Relaxed structures: Fm-3m CdF2(111) on C2/c MgGeO3(11-1)

4 cells of CdF2(111) on 1 of MgGeO3(11-1), with [1-21] along [1-10]; the film is strained by +2.3% and −1.5% in the plane and −0.3% along its normal. The learned potential PET-MAD placed the film on the substrate, for up to three pairs of terminations. DFT then relaxed up to 6 Å on each side of the interface, with the rest of the substrate held and the rest of the film rigid, and the same atoms of each slab alone.

The interface (24 Cd, 48 F, 20 Ge, 20 Mg and 60 O atoms), relaxed in r2SCAN+rVV10:
172
Lattice="6.5185 0 0 0.1938 7.7464 0 0 0 53.76" pbc="T T F"
O 1.675 5.554 7.455
O 2.548 3.039 7.604
Mg 4.288 3.779 7.949
O 3.199 0.271 8.001
O 6.071 4.421 8.002
Ge 1.185 3.916 8.176
Ge 2.701 6.548 8.425
O 0.539 2.02 8.858
O 3.965 5.458 8.973
Mg 2.557 1.683 9.127
Mg 5.898 6.151 9.151
O 4.329 2.673 9.615
O 1.448 6.852 9.739
Ge 5.737 1.671 9.943
O 1.731 4.046 10.096
O 5.251 0.046 10.195
Mg 3.77 4.408 10.681
O 5.745 5.102 10.928
O 2.487 1.109 11.229
Ge 0.495 4.007 11.356
Ge 1.959 7.208 11.398
O 6.373 2.364 11.543
O 3.237 6.091 11.794
Mg 5.234 6.796 11.991
O 3.63 3.454 12.404
O 0.617 7.348 12.444
Ge 3.273 1.816 12.686
O 1.028 4.455 13.01
O 4.482 0.651 13.151
Mg 6.456 1.306 13.39
Mg 3.056 4.985 13.558
O 5.03 5.639 13.797
O 1.966 1.836 13.937
Ge 6.24 4.475 14.262
O 5.794 2.845 14.51
O 2.574 6.671 14.551
Mg 4.473 7.275 14.924
O 6.266 0.193 15.153
O 3.165 3.948 15.457
Ge 2.463 2.288 15.62
Ge 1.215 6.828 15.574
O 0.513 5.168 15.736
O 3.736 1.176 16.04
Mg 5.724 1.841 16.27
O 1.104 2.445 16.643
O 4.402 6.271 16.683
Ge 3.957 4.64 16.931
O 1.712 7.279 17.256
O 5.167 3.476 17.397
Mg 0.622 4.131 17.636
Mg 3.547 0.063 17.803
O 5.521 0.718 18.042
O 2.651 4.661 18.183
Ge 0.406 7.3 18.508
O 3.065 1.749 18.797
O 6.479 5.669 18.756
Mg 4.963 2.353 19.169
O 0.432 3.018 19.399
O 3.849 6.773 19.703
Ge 1.706 1.906 19.82
Ge 3.148 5.113 19.865
O 1.004 0.246 19.982
O 4.421 4 20.286
Mg 6.408 4.666 20.516
O 4.893 1.349 20.929
O 1.788 5.27 20.889
Ge 4.641 7.465 21.177
O 2.203 2.357 21.502
O 5.851 6.301 21.643
Mg 1.306 6.955 21.882
Mg 4.231 2.888 22.049
O 6.205 3.542 22.288
O 3.335 7.486 22.429
Ge 0.915 2.414 22.774
O 0.55 0.77 23.027
O 3.766 4.577 23.026
Mg 5.672 5.152 23.425
O 1.144 5.865 23.64
O 4.295 1.836 23.93
Ge 2.412 4.751 24.046
Ge 3.653 0.181 24.097
O 1.669 3.121 24.249
O 5.151 6.836 24.435
Mg 0.602 7.592 24.757
O 2.422 0.165 25.343
O 5.496 4.111 25.272
Ge 4.929 2.503 25.525
O 2.936 5.073 25.726
O 6.353 1.537 25.842
Mg 5.012 5.78 26.169
Mg 1.503 2.603 26.427
O 0.424 6.466 26.379
O 3.596 2.214 26.645
Ge 1.734 5.537 27.004
O 4.779 7.435 27.151
Ge 3.055 0.425 27.342
Mg 6.299 0.396 27.581
O 1.181 4.081 27.73
O 1.576 1.192 27.832
O 2.66 6.524 28.067
F 5.931 1.947 28.724
F 6.618 6.789 29.149
F 3.554 0.735 29.349
F 3.672 4.506 29.411
Cd 1.448 4.658 29.919
Cd 4.579 6.452 30.004
Cd 1.23 0.756 30.096
Cd 4.516 2.643 30.163
F 5.907 4.491 30.731
F 2.212 2.661 30.759
F 2.382 6.547 30.831
F 5.641 0.743 31.006
F 4.675 6.449 32.277
F 1.358 0.757 32.431
F 4.531 2.743 32.395
F 1.437 4.62 32.398
Cd 5.766 4.619 33.114
Cd 2.535 6.534 33.15
Cd 5.653 0.734 33.188
Cd 2.404 2.695 33.159
F 3.504 0.718 33.916
F 0.23 2.683 33.913
F 3.586 4.627 33.946
F 0.335 6.548 33.911
F 5.679 0.767 35.461
F 2.468 2.703 35.461
F 5.776 4.64 35.461
F 2.565 6.576 35.461
Cd 3.5 0.762 36.235
Cd 0.289 2.698 36.235
Cd 3.597 4.635 36.235
Cd 0.386 6.571 36.235
F 1.321 0.757 37.008
F 4.629 2.694 37.008
F 1.418 4.631 37.008
F 4.726 6.567 37.008
F 3.506 0.767 38.556
F 0.295 2.703 38.556
F 3.603 4.64 38.556
F 0.392 6.576 38.556
Cd 1.327 0.762 39.331
Cd 4.635 2.698 39.331
Cd 1.424 4.635 39.331
Cd 4.732 6.571 39.331
F 5.667 0.757 40.104
F 2.456 2.694 40.104
F 5.764 4.631 40.104
F 2.553 6.567 40.104
F 1.356 0.784 41.638
F 4.664 2.72 41.638
F 1.453 4.657 41.638
F 4.761 6.593 41.638
Cd 5.7 0.784 42.417
Cd 2.489 2.721 42.417
Cd 5.797 4.657 42.417
Cd 2.586 6.594 42.417
F 3.524 0.783 43.173
F 0.313 2.719 43.173
F 3.621 4.656 43.173
F 0.41 6.593 43.173
F 5.726 0.808 44.716
F 2.515 2.745 44.716
F 5.823 4.681 44.716
F 2.612 6.618 44.716
Cd 3.553 0.808 45.505
Cd 0.342 2.745 45.505
Cd 3.65 4.681 45.505
Cd 0.439 6.618 45.505
F 1.398 0.826 46.283
F 4.706 2.763 46.283
F 1.495 4.7 46.283
F 4.803 6.636 46.283

The strained slab of Fm-3m CdF2(111) alone (24 Cd and 48 F atoms), relaxed in r2SCAN+rVV10:
72
Lattice="6.5185 0 0 0.1938 7.7464 0 0 0 30.24" pbc="T T F"
F 3.429 0.682 6.636
F 0.218 2.619 6.636
F 3.526 4.555 6.636
F 0.315 6.492 6.637
Cd 1.273 0.702 7.409
Cd 4.58 2.638 7.409
Cd 1.37 4.575 7.409
Cd 4.677 6.511 7.409
F 5.616 0.698 8.175
F 2.405 2.635 8.175
F 5.713 4.572 8.175
F 2.502 6.509 8.175
F 1.303 0.727 9.721
F 4.611 2.664 9.721
F 1.4 4.601 9.721
F 4.707 6.537 9.721
Cd 5.647 0.727 10.489
Cd 2.436 2.664 10.489
Cd 5.744 4.6 10.489
Cd 2.533 6.537 10.489
F 3.472 0.727 11.258
F 0.261 2.663 11.258
F 3.569 4.6 11.258
F 0.358 6.537 11.258
F 5.68 0.755 12.796
F 2.469 2.692 12.796
F 5.776 4.628 12.796
F 2.566 6.565 12.796
Cd 3.501 0.75 13.571
Cd 0.29 2.686 13.571
Cd 3.597 4.623 13.571
Cd 0.386 6.56 13.571
F 1.322 0.746 14.344
F 4.629 2.682 14.344
F 1.419 4.619 14.344
F 4.726 6.555 14.344
F 3.507 0.755 15.892
F 0.296 2.692 15.892
F 3.604 4.628 15.892
F 0.393 6.565 15.892
Cd 1.328 0.75 16.667
Cd 4.635 2.686 16.667
Cd 1.425 4.623 16.667
Cd 4.732 6.56 16.667
F 5.667 0.746 17.439
F 2.457 2.682 17.439
F 5.764 4.619 17.439
F 2.553 6.555 17.439
F 1.357 0.772 18.974
F 4.665 2.709 18.974
F 1.454 4.645 18.974
F 4.761 6.582 18.974
Cd 5.701 0.772 19.753
Cd 2.49 2.709 19.753
Cd 5.798 4.645 19.753
Cd 2.587 6.582 19.753
F 3.524 0.771 20.508
F 0.313 2.708 20.508
F 3.621 4.644 20.508
F 0.41 6.581 20.508
F 5.726 0.796 22.052
F 2.515 2.733 22.052
F 5.823 4.67 22.052
F 2.612 6.606 22.052
Cd 3.554 0.796 22.84
Cd 0.343 2.733 22.84
Cd 3.651 4.67 22.84
Cd 0.44 6.606 22.84
F 1.399 0.815 23.618
F 4.706 2.751 23.618
F 1.496 4.688 23.618
F 4.803 6.624 23.618
